Relaxed structures from a DFT study of the aqueous half-reaction [CuF(H2O)5]⁺ + e⁻ ⇌ [CuF(H2O)3] + 2 H2O

They can include metastable forms and fragments. Learned potentials proposed many of the starting structures.

A dissolved species (1 Cu, 1 F, 2 H and 1 O atoms, singlet), relaxed in B3LYP-D4 in a continuum of water:
5
pbc="F F F"
Cu -0.609 -0.145 -0.733
F -1.568 -0.457 -2.259
O 0.347 0.202 0.894
H 0.97 0.949 0.856
H 0.859 -0.549 1.242

A dissolved species (1 Cu, 1 F, 4 H and 2 O atoms, singlet), relaxed in B3LYP-D4 in a continuum of water:
8
pbc="F F F"
Cu -0.294 0.062 1.103
F -0.709 -1.265 2.336
O 0.153 1.659 0.068
O 0.143 -1.199 -1.002
H 1.103 -1.204 -1.146
H -0.247 2.493 0.369
H -0.08 -2.131 -0.853
H -0.07 1.585 -0.875

A dissolved species (1 Cu, 1 F, 4 H and 2 O atoms, singlet), relaxed in B3LYP-D4 in a continuum of water:
8
pbc="F F F"
Cu -0.685 0.345 0.876
F -0.518 0.254 2.728
O 1.598 -0.178 0.112
O -1.17 0.587 -1.006
H -2.107 0.459 -1.227
H 1.534 -0.767 -0.656
H 2.023 -0.72 0.795
H -0.675 0.021 -1.622

A dissolved species with 12 outer waters (1 Cu, 1 F, 28 H and 14 O atoms, singlet), relaxed in B3LYP-D4 in a continuum of water:
44
pbc="F F F"
Cu -0.34 -0.301 -0.056
F -1.529 -1.562 0.836
O 0.521 1.494 -0.274
O 0.73 -1.232 -1.755
H 1.692 -1.313 -1.522
H -0.073 2.237 0.025
H 0.409 -2.129 -2.03
H 0.703 1.623 -1.236
O 3.781 0.645 -3.302
H 4.315 1.419 -3.068
H 2.847 0.956 -3.257
O 1.084 1.178 -2.939
H 0.837 0.241 -2.736
H 0.492 1.467 -3.651
O -2.106 -3.81 -0.412
H -3.031 -3.765 -0.695
H -1.937 -2.957 0.063
O 2.953 0.779 0.894
H 3.583 1.515 0.882
H 2.114 1.155 0.543
O -3.473 1.993 -0.26
H -3.465 1.296 0.45
H -3.291 1.516 -1.084
O 3.376 -1.086 -1.13
H 3.299 -0.453 -0.378
H 3.63 -0.517 -1.892
O -1.591 1.977 3.12
H -1.382 2.516 2.328
H -0.768 1.469 3.318
O -1.253 3.258 0.623
H -1.228 4.205 0.419
H -2.096 2.903 0.231
O -3.294 0.232 1.815
H -2.699 -0.476 1.48
H -2.703 0.814 2.354
O 0.656 0.472 3.671
H 0.421 -0.468 3.47
H 0.871 0.483 4.616
O -0.26 -3.674 -2.413
H -0.986 -3.768 -1.743
H -0.706 -3.674 -3.274
O -0.105 -2.081 3.021
H -0.637 -1.946 2.2
H 0.641 -2.636 2.747

A dissolved species with 12 outer waters (1 Cu, 1 F, 26 H and 13 O atoms, singlet), relaxed in B3LYP-D4 in a continuum of water:
41
pbc="F F F"
Cu -1.558 0.319 -0.962
F -1.986 0.388 -2.78
O -0.982 0.265 0.845
H -0.162 0.845 0.889
H -0.653 -0.663 1.052
O -0.528 -1.763 -3.542
H 0.044 -1.507 -4.281
H -1.077 -0.968 -3.358
O 1.357 0.917 3.478
H 1.324 1.385 2.618
H 0.414 0.69 3.663
O 0.475 3.553 -1.107
H 1.125 4.236 -1.329
H 0.256 3.115 -1.967
O -1.36 0.287 3.741
H -1.488 0.471 2.791
H -1.455 -0.693 3.79
O 0.934 -2.432 -1.26
H 0.428 -2.146 -2.056
H 1.564 -1.706 -1.061
O -1.549 -2.5 3.59
H -2.459 -2.798 3.442
H -1.119 -2.542 2.707
O 2.33 -1.348 2.366
H 2.038 -0.547 2.881
H 2.919 -1.854 2.945
O -0.05 -2.179 1.283
H 0.184 -2.401 0.347
H 0.818 -1.989 1.715
O 2.645 -0.445 -0.205
H 3.562 -0.351 -0.502
H 2.696 -0.826 0.705
O 1.223 1.734 0.776
H 1.013 2.422 0.094
H 1.807 1.076 0.332
O -4.428 1.252 -3.553
H -3.534 0.948 -3.279
H -4.258 1.968 -4.183
O -0.207 2.32 -3.479
H -0.86 1.611 -3.286
H 0.554 1.858 -3.862

A dissolved species with 12 outer waters (1 Cu, 1 F, 30 H and 15 O atoms, singlet), relaxed in B3LYP-D4 in a continuum of water:
47
pbc="F F F"
Cu -1.141 0.096 -0.134
F -1.193 -0.498 2.012
O 0.036 1.741 -0.487
O -0.779 -1.851 -0.944
H 0.056 -1.909 -1.464
H 0.441 2.081 0.361
H -1.519 -1.996 -1.575
H 0.811 1.427 -1.018
O -3.295 0.151 -0.469
H -3.618 1.069 -0.663
H -3.67 -0.112 0.406
O 2.911 0.293 1.032
H 2.706 0.435 0.08
H 2.255 -0.387 1.334
O -4.009 2.699 -1.037
H -4.568 2.77 -1.825
H -3.137 3.091 -1.299
O 4.91 -1.561 0.7
H 5.625 -1.183 0.166
H 4.268 -0.819 0.839
O -3.791 -0.659 2.098
H -4.071 -1.583 2.179
H -2.797 -0.678 2.153
O 2.215 0.659 -1.655
H 2.052 -0.267 -1.974
H 2.811 1.073 -2.296
O 3.369 -3.348 -0.693
H 2.875 -3.836 -0.016
H 3.947 -2.722 -0.186
O -1.531 3.623 -1.691
H -1.317 4.482 -1.298
H -0.918 2.979 -1.255
O 1.162 -1.62 1.903
H 0.251 -1.225 1.978
H 1.4 -1.881 2.805
O 1.66 -1.922 -2.21
H 2.292 -2.478 -1.675
H 1.702 -2.265 -3.116
O 1.287 2.481 1.767
H 0.681 2.155 2.478
H 1.953 1.766 1.651
O -0.499 1.448 3.587
H -0.822 0.709 3.002
H -1.263 2.031 3.708
O -3.192 -1.866 -2.317
H -3.364 -1.093 -1.727
H -3.181 -1.501 -3.214
